Relaxed surfaces of Si2Mn3V3 (R3m)

Miller indices refer to the conventional cell with roughly a = 4.0 Å, c = 19.8 Å. A slab's termination, or an adsorbate's site, needn't be the most stable one. Unless it was free, the lattice is the bulk crystal's, which may come from another functional.

A (0 2 -2 13) slab (27 Mn, 18 Si and 27 V atoms, net moment 50 μB), relaxed in r2SCAN with the first 27 atoms held:
72
Lattice="4.0539 0 0 2.027 20.1797 0 0 0 24.7797" pbc="T T F"
Mn 4.054 13.849 10.421
V 2.027 12.435 10.58
Mn 4.054 11.022 10.74
Si 2.027 9.61 10.901
Mn 4.054 8.186 11.048
V 2.027 6.763 11.196
V 4.054 5.31 11.31
Si 2.027 3.859 11.426
Mn 4.054 2.435 11.574
V 2.027 1.022 11.733
Mn 2.027 19.789 11.893
Si 4.054 18.377 12.054
Mn 2.027 16.952 12.201
V 4.054 15.53 12.35
V 2.027 14.076 12.463
Si 4.054 12.625 12.579
Mn 2.027 11.202 12.727
V 4.054 9.788 12.887
Mn 2.027 8.375 13.046
Si 4.054 6.963 13.207
Mn 2.027 5.539 13.354
V 4.054 4.116 13.503
V 2.027 2.663 13.616
Si 4.054 1.212 13.733
Mn 4.054 19.968 13.88
V 2.027 18.555 14.04
Mn 4.054 17.142 14.2
Mn 4.054 4.947 7.326
Mn 4.054 2.095 7.546
Si 2.027 3.476 7.47
V 2.027 19.362 7.736
V 2.027 0.681 7.765
Si 4.054 17.94 8.002
Mn 2.027 16.493 8.077
V 4.054 15.047 8.253
Mn 2.027 13.621 8.363
Si 4.054 12.222 8.555
Mn 2.027 10.832 8.679
V 2.027 7.921 8.918
V 4.054 9.432 8.948
Si 4.054 6.543 9.201
Mn 2.027 5.133 9.258
V 4.054 3.673 9.433
Mn 2.027 2.219 9.592
Si 4.054 0.8 9.723
Mn 4.054 19.62 9.878
V 2.027 18.206 10.006
V 4.054 16.723 10.17
Si 2.027 15.28 10.281
Si 2.027 15.724 14.346
Mn 4.054 14.319 14.5
V 2.027 12.881 14.638
V 4.054 11.421 14.76
Si 2.027 9.95 14.927
Mn 4.054 8.568 15.051
V 2.027 7.181 15.23
Mn 4.054 5.694 15.39
Si 2.027 4.259 15.506
Mn 4.054 2.875 15.576
V 2.027 1.505 15.756
V 4.054 0.006 16.029
Si 4.054 18.769 16.041
Mn 2.027 17.34 16.262
V 4.054 15.919 16.378
Mn 2.027 14.499 16.584
Si 4.054 13.056 16.676
Mn 2.027 11.666 16.81
V 4.054 10.229 16.905
Si 4.054 7.343 17.206
V 2.027 8.754 17.199
Mn 2.027 5.907 17.342
V 4.054 4.339 17.385

A (11-23) slab (18 Mn, 12 Si and 18 V atoms, net moment 34.5 μB), relaxed in r2SCAN with the first 18 atoms held:
48
Lattice="7.0216 0 0 -1.1703 6.9319 0 0 0 25.9359" pbc="T T F"
V 2.341 2.772 10.902
V 0 3.604 11.157
Mn 4.681 4.39 11.397
Si 2.341 5.179 11.638
Mn 0 5.951 11.874
V 4.681 6.723 12.111
Mn 3.511 0.564 12.347
Si 1.17 1.352 12.588
V 5.851 2.18 12.841
V 3.511 3.011 13.095
Mn 1.17 3.798 13.336
Si 5.851 4.587 13.577
Mn 3.511 5.358 13.813
V 1.17 6.13 14.049
Mn 5.851 6.903 14.285
Si 4.681 0.759 14.526
V 2.341 1.587 14.779
V 0 2.418 15.033
Mn 4.91 5.313 7.145
V 0.734 4.46 7.228
Si 2.527 6.321 7.78
Mn 0.088 6.866 7.834
V 5.921 0.867 8.264
Mn 3.552 1.814 8.314
Si 1.176 2.406 8.733
V 5.94 3.408 8.804
V 3.536 4.209 9.153
Mn 1.207 4.939 9.439
Si 5.86 5.727 9.75
Mn 3.531 6.551 9.986
V 2.348 0.362 10.146
Mn -0.021 1.142 10.408
Si 4.71 2.028 10.609
Mn 4.685 3.208 15.263
Si 2.361 3.978 15.518
Mn 0.011 4.794 15.734
V 4.641 5.551 16.044
Mn 2.282 6.331 16.196
Si 1.143 0.204 16.472
V 5.859 1.019 16.837
V 3.496 1.757 16.954
Mn 1.166 2.622 17.266
Si 5.839 3.438 17.445
Mn 3.457 4.092 17.879
V 1.08 5.042 17.883
Mn 5.739 5.806 18.37
Si 3.341 6.542 18.373
V 2.2 0.499 18.75

A (0 1 -1 11) slab (21 Mn, 14 Si and 21 V atoms, net moment 37.8 μB), relaxed in r2SCAN with the first 21 atoms held:
56
Lattice="4.0539 0 0 2.027 14.4794 0 0 0 25.5738" pbc="T T F"
Si 2.027 13.365 10.888
Mn 2.027 0.295 11.069
V 4.054 1.705 11.252
Mn 2.027 3.116 11.434
Si 4.054 4.533 11.631
V 2.027 5.97 11.865
V 4.054 7.408 12.102
Mn 2.027 8.825 12.297
Si 4.054 10.244 12.495
Mn 2.027 11.653 12.676
V 4.054 13.063 12.859
Mn 2.027 14.474 13.042
Si 2.027 1.412 13.238
V 4.054 2.849 13.472
V 2.027 4.287 13.709
Mn 4.054 5.704 13.905
Si 2.027 7.122 14.102
Mn 4.054 8.532 14.284
V 2.027 9.942 14.466
Mn 4.054 11.353 14.649
Si 2.027 12.77 14.846
V 4.054 2.183 7.375
Mn 2.027 3.738 7.521
Si 4.054 5.119 7.621
Mn 2.027 6.511 7.774
V 4.054 7.935 8.02
Mn 2.027 9.391 8.182
Si 4.054 10.823 8.465
V 2.027 12.28 8.542
V 4.054 13.75 8.921
Mn 4.054 0.615 9.139
Si 2.027 1.978 9.269
Mn 4.054 3.365 9.4
V 2.027 4.828 9.657
Mn 4.054 6.241 9.823
Si 2.027 7.67 10.035
V 4.054 9.102 10.267
V 2.027 10.59 10.459
Mn 4.054 11.995 10.681
V 4.054 14.206 15.071
V 4.054 1.173 15.318
Mn 2.027 2.606 15.512
Si 4.054 4.006 15.709
Mn 2.027 5.404 15.915
V 4.054 6.881 16.143
Mn 2.027 8.269 16.243
Si 4.054 9.642 16.36
V 2.027 10.973 16.777
V 4.054 12.485 16.839
Mn 2.027 13.913 17.143
Si 2.027 0.849 17.309
Mn 4.054 2.292 17.606
V 2.027 3.721 17.726
Mn 4.054 5.148 18.006
Si 2.027 6.64 18.055
V 4.054 8.128 18.266

A (21-31) slab (24 Mn, 16 Si and 24 V atoms, net moment 50.8 μB), relaxed in r2SCAN with the first 24 atoms held:
64
Lattice="7.03 0 0 -3.5066 10.1362 0 0 0 24.9817" pbc="T T F"
Mn 4.719 4.875 10.586
Si 2.307 4.041 10.756
Mn 0.007 3.245 10.918
V 4.722 2.444 11.082
Mn 2.31 1.61 11.252
Si 0.025 0.819 11.413
V 1.175 10.135 11.581
V -1.18 9.32 11.747
Mn 3.55 8.524 11.91
Si 1.138 7.69 12.08
Mn -1.162 6.894 12.242
V 3.554 6.093 12.406
Mn 1.141 5.259 12.576
Si -1.144 4.468 12.737
V 3.513 3.647 12.905
V 1.158 2.833 13.071
Mn 5.888 2.037 13.234
Si 3.476 1.203 13.404
Mn 1.175 0.407 13.566
V 2.385 9.742 13.73
Mn -0.028 8.908 13.9
Si -2.313 8.117 14.061
V 2.344 7.296 14.229
V -0.011 6.482 14.395
Mn 2.445 0.996 6.985
Si 0.12 0.047 7.498
V 1.247 9.476 7.48
Mn 3.563 7.706 7.83
V -1.13 8.667 7.792
Mn -1.143 6.125 8.098
Si 1.17 7.024 8.092
V 3.588 5.277 8.419
Mn 1.193 4.495 8.472
Si -1.123 3.694 8.718
V 3.599 2.811 8.837
V 1.192 2.032 9.032
Mn 5.906 1.268 9.246
Si 3.53 0.416 9.42
V 2.352 8.955 9.708
Mn -2.306 9.734 9.65
Mn -0.025 8.155 9.932
Si -2.304 7.295 10.082
V 2.358 6.495 10.23
V -0.002 5.704 10.379
Mn 4.707 5.669 14.587
Si 2.349 4.856 14.763
Mn 0.005 4.028 14.888
V 4.67 3.239 15.099
Mn 2.277 2.438 15.19
Si -0.021 1.596 15.401
V 4.653 0.781 15.58
V 2.295 0.006 15.742
Si 1.11 8.467 16.018
Mn 3.505 9.298 15.981
V 3.442 6.856 16.436
Mn -1.237 7.693 16.388
Mn 1.119 6.06 16.602
Si -1.173 5.193 16.757
V 1.112 3.547 17.016
V 3.516 4.403 17.018
Si 3.328 1.938 17.348
Mn 5.784 2.697 17.443
V 5.544 0.151 17.724
Mn 0.956 1 17.808

A (0 2 -2 13) slab (27 Mn, 18 Si and 27 V atoms, net moment 54.2 μB), relaxed in r2SCAN with the first 28 atoms held:
72
Lattice="4.0539 0 0 2.027 20.1797 0 0 0 24.7908" pbc="T T F"
Si 4.054 12.257 10.444
Mn 2.027 10.833 10.591
V 4.054 9.41 10.74
V 2.027 7.956 10.853
Si 4.054 6.506 10.97
Mn 2.027 5.082 11.117
V 4.054 3.669 11.277
Mn 2.027 2.256 11.437
Si 4.054 0.844 11.598
Mn 4.054 19.599 11.744
V 2.027 18.176 11.893
V 4.054 16.723 12.006
Si 2.027 15.272 12.123
Mn 4.054 13.849 12.271
V 2.027 12.435 12.43
Mn 4.054 11.022 12.59
Si 2.027 9.61 12.751
Mn 4.054 8.186 12.898
V 2.027 6.763 13.046
V 4.054 5.31 13.16
Si 2.027 3.859 13.276
Mn 4.054 2.435 13.424
V 2.027 1.022 13.583
Mn 2.027 19.789 13.743
Si 4.054 18.377 13.904
Mn 2.027 16.952 14.051
V 4.054 15.53 14.2
V 2.027 14.076 14.313
V 2.027 1.855 7.257
V 4.054 3.484 7.423
Si 4.054 0.411 7.543
Mn 4.054 19.148 7.605
V 2.027 17.692 7.813
Mn 4.054 16.26 7.898
Si 2.027 14.863 8.11
Mn 4.054 13.482 8.247
V 4.054 10.582 8.471
V 2.027 12.078 8.478
Si 2.027 9.161 8.687
Mn 4.054 7.707 8.754
V 2.027 6.236 8.905
Si 2.027 3.485 9.193
Mn 4.054 4.875 9.203
Mn 4.054 2.12 9.383
V 2.027 0.682 9.54
V 2.027 19.372 9.707
Si 4.054 17.924 9.82
Mn 2.027 16.504 9.97
V 4.054 15.084 10.123
Mn 2.027 13.644 10.286
Si 4.054 12.606 14.471
Mn 2.027 11.218 14.588
V 4.054 9.845 14.775
Mn 2.027 8.378 14.898
Si 4.054 6.969 15.04
Mn 2.027 5.562 15.184
V 4.054 4.093 15.347
V 2.027 2.623 15.527
Si 4.054 1.24 15.593
V 2.027 18.552 15.9
Mn 4.054 19.998 15.873
Mn 4.054 17.149 16.147
Si 2.027 15.705 16.239
Mn 4.054 14.316 16.362
V 2.027 12.884 16.462
Si 2.027 10.009 16.748
V 4.054 11.42 16.73
Mn 4.054 8.585 16.958
V 2.027 7.179 17.063
Si 2.027 4.337 17.32
Mn 4.054 5.779 17.278
Mn 4.054 2.84 17.542

A (12-32) slab (24 Mn, 16 Si and 24 V atoms, net moment 44.5 μB), relaxed in r2SCAN with the first 24 atoms held:
64
Lattice="8.1151 0 0 -2.0397 8.839 0 0 0 24.7589" pbc="T T F"
Mn 6.114 0.446 10.564
Mn 2.002 0.483 10.573
V 0.01 1.853 10.896
V 4.024 1.882 10.902
Mn 2.02 3.26 11.227
V 6.085 3.255 11.226
Si 0.026 4.63 11.55
Si 4.028 4.668 11.559
Mn 2.049 6.028 11.879
Mn 6.052 6.066 11.888
V 4.06 7.436 12.211
V -0.041 7.465 12.218
Mn 8.109 0.004 12.542
V 2.02 8.838 12.541
Si 2.003 1.412 12.874
Si 6.116 1.374 12.865
Mn 0.024 2.772 13.195
Mn 4.027 2.81 13.203
V 2.035 4.179 13.526
V 6.049 4.209 13.533
V -0.005 5.582 13.856
Mn 4.045 5.587 13.858
Si 2.051 6.957 14.18
Si 6.054 6.995 14.189
V 6.058 4.063 7.249
Mn 2.072 4.095 7.302
Si -0.014 5.509 7.637
Si 4.077 5.595 7.644
Mn 6.099 7.035 7.821
Mn 2.021 6.958 7.86
V 0.032 8.4 8.295
V 4.02 8.379 8.284
Mn 0.008 0.965 8.453
V 4.064 1.084 8.466
Si 2.001 2.326 9.004
Si 6.118 2.319 8.971
Mn 0.013 3.672 9.238
Mn 4.03 3.707 9.235
V 6.067 5.107 9.52
V 2.026 5.097 9.577
V -0.005 6.523 9.898
Mn 4.043 6.551 9.931
Si 6.077 7.943 10.236
Si 2.018 7.964 10.2
Mn 4.062 8.321 14.498
Mn -0.019 8.368 14.522
V -0.006 0.888 14.869
V 4.055 0.892 14.874
Mn 2.019 2.344 15.206
V 6.085 2.324 15.238
Si -0.004 3.727 15.511
Si 4.063 3.738 15.54
Mn 2.039 5.075 15.753
Mn 6.081 5.133 15.792
V 4.038 6.403 16.146
V 0.024 6.408 16.161
Mn 6.099 7.8 16.619
V 2.02 7.855 16.622
Si 2.027 0.425 16.818
Si 6.112 0.374 16.806
Mn 0.011 1.819 17.145
Mn 4.069 1.826 17.195
V 2.034 3.371 17.383
V 6.1 3.503 17.426

A (21-31) slab (24 Mn, 16 Si and 24 V atoms, net moment 48.3 μB), relaxed in r2SCAN with the first 24 atoms held:
64
Lattice="7.03 0 0 -3.5066 10.1362 0 0 0 24.9858" pbc="T T F"
V 2.385 8.932 10.587
Mn -0.028 8.097 10.757
Si -2.313 7.307 10.918
V 2.344 6.486 11.086
V -0.011 5.671 11.252
Mn 4.719 4.875 11.414
Si 2.307 4.041 11.585
Mn 0.007 3.245 11.747
V 4.722 2.444 11.911
Mn 2.31 1.61 12.081
Si 0.025 0.819 12.242
V 1.175 10.135 12.41
V -1.18 9.32 12.576
Mn 3.55 8.524 12.738
Si 1.138 7.69 12.909
Mn -1.162 6.894 13.071
V 3.554 6.093 13.235
Mn 1.141 5.259 13.405
Si -1.144 4.468 13.566
V 3.513 3.647 13.734
V 1.158 2.833 13.9
Mn 5.888 2.037 14.062
Si 3.476 1.203 14.233
Mn 1.175 0.407 14.395
Mn 4.874 4.195 7.211
V 0.372 5.075 7.309
Mn 0.062 2.546 7.526
Si 2.434 3.325 7.622
Mn 2.384 0.853 8.028
V 4.763 1.676 7.965
Si 0.067 0.058 8.232
V 1.276 9.301 8.317
Mn 3.578 7.689 8.649
V -1.103 8.537 8.557
Mn -1.157 6.081 9.019
Si 1.192 6.927 8.969
V 3.498 5.272 9.206
Mn 1.135 4.479 9.44
Si -1.148 3.634 9.598
V 3.534 2.853 9.756
V 1.161 2.051 9.885
Mn 5.899 1.221 10.082
Si 3.558 0.387 10.221
Mn -2.287 9.742 10.413
V 2.321 9.753 14.598
Mn -0.067 8.919 14.723
Si -2.359 8.103 14.903
V 2.319 7.284 15.075
V -0.058 6.491 15.247
Mn 4.66 5.65 15.378
Si 2.328 4.848 15.549
Mn 0.007 4.032 15.754
V 4.674 3.242 15.896
Mn 2.289 2.426 16.056
Si -0.014 1.607 16.229
V 2.274 0.009 16.547
V 4.665 0.814 16.521
Mn 3.484 9.306 16.833
Si 1.095 8.482 16.876
V 3.435 6.758 17.213
Mn -1.25 7.709 17.166
Mn 1.056 5.982 17.436
Si -1.284 5.22 17.5
V 3.412 4.29 17.779
